Relaxed crystal structures

NiFe2O4 (C2/m), relaxed in r2SCAN+U:
{"group": "C2/m", "cell": {"a": 10.178, "b": 5.976, "c": 12.054, "beta": 97.18}, "sites": [["Fe", "4i", 0.8651, 0, 0.2555], ["Fe", "4i", 0.5262, 0, 0.1472], ["Fe", "8j", 0.1387, 0.2466, 0.4035], ["Fe", "4e", 0.25, 0.25, 0], ["Ni", "2a", 0, 0, 0], ["Ni", "4i", 0.1958, 0, 0.2007], ["Ni", "4i", 0.397, 0, 0.3934], ["O", "4i", 0.0524, 0, 0.3091], ["O", "8j", 0.2874, 0.2391, 0.3043], ["O", "4i", 0.5556, 0, 0.3073], ["O", "4i", 0.2514, 0, 0.4967], ["O", "4h", 0, 0.2741, 0.5], ["O", "4i", 0.3417, 0, 0.0951], ["O", "8j", 0.1036, 0.2402, 0.0962], ["O", "4i", 0.8432, 0, 0.0951]]}

NiFe2O4 (P-1), relaxed in r2SCAN+U:
{"group": "P-1", "cell": {"a": 5.926, "b": 5.917, "c": 8.765, "alpha": 119.6, "beta": 119.87, "gamma": 60.49}, "sites": [["Fe", "2i", 0.7074, 0.712, 0.0934], ["Fe", "2i", 0.3274, 0.3297, 0.319], ["Fe", "2i", 0.8378, 0.3138, 0.3366], ["Ni", "1a", 0, 0, 0], ["Ni", "2i", 0.3342, 0.8312, 0.3377], ["O", "2i", 0.9259, 0.9261, 0.176], ["O", "2i", 0.9237, 0.4032, 0.1743], ["O", "2i", 0.4019, 0.9305, 0.1741], ["O", "2i", 0.4285, 0.4161, 0.1733], ["O", "2i", 0.2445, 0.2629, 0.4913], ["O", "2i", 0.7207, 0.282, 0.4972]]}

NiTcO3 (R3c), relaxed in r2SCAN:
{"group": "R3c", "cell": {"a": 5.046, "c": 14.081}, "sites": [["Tc", "6a", 0, 0, 0], ["Ni", "6a", 0, 0, 0.3028], ["O", "18b", 0.0298, 0.3501, 0.0732]]}

NiTcO3 (R-3), relaxed in r2SCAN:
{"group": "R-3", "cell": {"a": 5.006, "c": 14.24}, "sites": [["Tc", "6c", 0, 0, 0.153], ["Ni", "6c", 0, 0, 0.3483], ["O", "18f", 0.3136, 0.0003, 0.2489]]}

NiFe2O4 (P-1), relaxed in r2SCAN+U:
{"group": "P-1", "cell": {"a": 5.919, "b": 5.911, "c": 12.109, "alpha": 96.59, "beta": 96.73, "gamma": 60.36}, "sites": [["Fe", "2i", 0.8706, 0.8725, 0.254], ["Fe", "2i", 0.5278, 0.5257, 0.147], ["Fe", "2i", 0.3993, 0.4003, 0.3916], ["Fe", "2i", 0.9033, 0.378, 0.4023], ["Fe", "1c", 0, 0.5, 0], ["Fe", "1d", 0.5, 0, 0], ["Ni", "1a", 0, 0, 0], ["Ni", "2i", 0.1981, 0.1946, 0.2001], ["Ni", "2i", 0.3989, 0.8956, 0.4028], ["O", "2i", 0.0549, 0.0538, 0.3056], ["O", "2i", 0.0533, 0.532, 0.3046], ["O", "2i", 0.5329, 0.0583, 0.304], ["O", "2i", 0.5586, 0.5456, 0.3054], ["O", "2i", 0.2483, 0.2657, 0.4945], ["O", "2i", 0.7223, 0.2827, 0.4983], ["O", "2i", 0.3423, 0.3419, 0.0952], ["O", "2i", 0.8649, 0.3449, 0.0958], ["O", "2i", 0.3463, 0.8634, 0.0959], ["O", "2i", 0.8447, 0.8443, 0.0945]]}
